Relaxed surfaces of Nb7C6 (R-3)

Miller indices refer to the conventional cell with roughly a = 8.3 Å, c = 7.7 Å. A slab's termination, or an adsorbate's site, needn't be the most stable one. Unless it was free, the lattice is the bulk crystal's, which may come from another functional.

A (12-32) slab (30 C and 35 Nb atoms), relaxed in PBEsol:
65
Lattice="7.0431 0 0 1.365 9.8275 0 0 0 23.8998" pbc="T T F"
C 6.334 2.124 7.416
C 0.743 4.895 7.427
C 4.906 6.265 7.409
C 2.165 0.735 7.458
C 2.1 7.713 7.469
C 6.329 9.112 7.458
Nb 4.316 1.274 7.624
Nb 1.312 2.749 7.616
Nb 5.766 4.284 7.631
Nb 2.748 5.747 7.632
Nb 7.019 7.039 7.639
Nb 4.241 8.403 7.64
Nb 1.408 9.782 7.654
Nb 2.143 0.701 9.664
C 4.261 1.365 9.711
Nb 6.368 2.087 9.749
C 1.432 2.794 9.714
C 5.656 4.208 9.696
Nb 0.77 4.853 9.724
C 2.836 5.609 9.71
Nb 4.878 6.287 9.72
C 4.227 8.411 9.734
C 1.4 9.807 9.733
Nb 3.538 3.471 9.818
Nb 2.177 7.749 9.81
Nb 6.312 9.146 9.763
Nb 5.665 4.228 11.811
C 6.374 2.087 11.95
C 3.55 3.476 11.922
Nb 2.839 5.592 11.95
C 4.953 6.304 11.949
Nb 4.302 8.319 11.948
Nb 8.37 9.764 11.937
Nb 4.351 1.421 11.963
Nb 1.376 2.866 11.952
C 0.725 4.881 11.951
C 2.128 7.709 11.978
C 6.347 9.098 11.95
Nb 7.056 6.957 12.088
Nb 6.409 2.039 14.136
Nb 3.501 3.436 14.09
Nb 2.14 7.714 14.081
Nb 2.17 0.656 14.235
C 4.279 1.378 14.167
C 1.451 2.774 14.166
Nb 0.801 4.898 14.18
C 2.842 5.576 14.19
Nb 4.908 6.332 14.176
C 7.065 6.977 14.203
C 4.246 8.391 14.186
Nb 6.353 9.098 14.151
C 1.417 9.82 14.189
Nb 4.27 1.403 16.246
Nb 7.041 0.083 16.276
Nb 1.437 2.782 16.26
Nb 5.702 4.146 16.26
Nb 2.93 5.438 16.268
Nb 6.955 6.901 16.269
Nb 4.366 8.436 16.284
C 2.148 0.623 16.442
C 6.392 2.073 16.442
C 3.578 3.472 16.431
C 0.772 4.92 16.49
C 4.935 6.29 16.473
C 6.387 9.061 16.484

A (02-21) slab (24 C and 28 Nb atoms), relaxed in PBEsol:
52
Lattice="7.0431 0 0 -2.1565 6.7048 0 0 0 27.2495" pbc="T T F"
Nb 3.617 5.016 7.534
C -1.495 5.603 7.622
C 4.922 0.102 7.94
Nb 0.542 6.236 7.999
Nb -0.026 0.794 8.416
C 2.088 1.419 8.452
Nb 4.253 1.992 8.842
C -0.712 2.728 8.926
Nb 1.377 3.29 9.279
C 3.507 4.059 9.387
Nb -1.374 4.6 9.614
C 0.675 5.39 9.877
Nb 2.716 6.015 10.138
Nb 2.166 0.689 10.689
C 4.207 1.342 10.828
Nb 6.29 2.038 11.128
C 1.408 2.668 11.282
Nb 3.507 3.401 11.418
C 5.618 3.963 11.768
Nb 0.685 4.648 11.976
C 2.799 5.306 12.238
Nb 4.908 5.896 12.549
C -0.027 6.639 12.712
Nb 4.308 0.509 12.885
C 6.342 1.245 13.172
Nb 1.314 1.871 13.35
Nb 5.729 3.262 13.9
C 0.701 3.888 14.078
Nb 2.735 4.624 14.365
C 4.913 5.198 14.538
Nb -0.021 5.942 14.7
C 2.087 6.532 15.011
Nb 6.358 0.485 15.274
C 1.425 1.17 15.481
Nb 3.536 1.732 15.832
C 5.635 2.466 15.968
Nb 0.753 3.095 16.122
C 2.836 3.791 16.421
Nb 4.877 4.444 16.56
Nb 2.17 5.823 17.112
C 4.211 6.448 17.372
Nb 1.374 0.533 17.635
C 3.536 1.074 17.863
Nb 5.666 1.843 17.97
C 0.712 2.405 18.323
Nb 2.791 3.141 18.408
C 4.955 3.714 18.798
Nb 0.026 4.339 18.833
C 2.121 5.031 19.31
Nb 4.344 5.602 19.251
C -0.662 6.235 19.628
Nb 3.427 0.117 19.716
